Ca3SbBrCl2 (P4/mmm)

This crystal was built from Ca3SbBr3 (Pm-3m; itself a constructed crystal) by replacing 66.7% of the Br by Cl in an ordered pattern.

The geometry is from r2SCAN (our DFT code, 500 eV cutoff) under symmetry constraints. Single-point runs followed with G0W0@HSE06 (VASP) and MGGAC (VASP). Values from PBEsol (our DFT code) follow a separate relaxation.

Computing times, on virtual CPUs of a shared AMD EPYC server
Method | k-points | One run
r2SCAN (our DFT code) | 4×4×4 | 24 s on 1 CPU
PBEsol (our DFT code) | 4×4×4 | 15 s on 1 CPU
MGGAC (VASP) | 4×4×4 | not given
HSE06 (PySCF) | 2×2×2 | not given
DD-RSH-CAM (our DFT code) | 2×2×2 | 29 s on 1 CPU
G0W0@HSE06 (VASP) | 3×3×3 | not given
evGW0@PBEsol (VASP) | 3×3×3 | not given
G0W0+BSE (VASP) | 5×5×5 | not given
One run is the wall time to compute the 7-atom cell from scratch, at fixed geometry with those k-points, plus any analysis of its bands, orbitals and charges, which differs between methods. One run of DD-RSH-CAM (our DFT code) leaves out the run for its permittivity. The time of a method with +BSE in its name includes its semilocal bands and screening, but not the run whose gap it borrows.

The G0W0@HSE06 gap is rough, as its basis and k-mesh aren't fully converged. Spin-orbit coupling is left out of the properties listed below, though the crystal holds Sb. The formation energy's elemental references include the Br2 molecule. MGGAC is a meta-GGA whose exchange comes from a model hole and depends on the kinetic energy density alone.

The crystal is tetragonal (P4/mmm). Its primitive cell in POSCAR format:
Ca3SbBrCl2
1.0
6.0383 0 0
0 6.0383 0
0 0 5.9309
Ca Cl Br Sb
3 2 1 1
Direct
0 0.5 0.5
0.5 0 0.5
0.5 0.5 0
0.5 0 0
0 0.5 0
0 0 0.5
0.5 0.5 0.5

At 0 K, r2SCAN finds no imaginary vibration at the zone centre.

Property | r2SCAN | G0W0@HSE06 | PBEsol | MGGAC
Band gap (eV) | 2.05 | 3.81 | 1.54 | 2.52
Formation energy (eV/atom) | −2.115 | n/a | −1.874 | n/a
Volume per atom (Å³) | 30.89 | n/a | 29.85 | n/a
Bulk modulus (GPa) | n/a | n/a | 34 | n/a
Harmonic-mean electron mass (m_e) | 0.418 | n/a | 0.373 | 0.441
Harmonic-mean hole mass (m_e) | 0.39 | n/a | 0.33 | 0.46
Long-wavelength refractive index | 2.07 | n/a | 2.22 | n/a

In r2SCAN the gap is direct; the valence edge is mainly Sb p; the conduction edge is mainly Ca d. The self-consistent evGW0@PBEsol in the program VASP gives a band gap of 3.73 eV. Excitons were added by the Bethe-Salpeter equation (G0W0+BSE, in VASP), on r2SCAN bands moved rigidly to the gap of G0W0@HSE06. The equation's k-mesh and limited bands can put its refractive index 5% off, or 10% near the absorption edge. Too narrow a borrowed gap puts the excitons too low by as much, and an index too high. In G0W0+BSE, the mean refractive index at 589 nm is 2.12.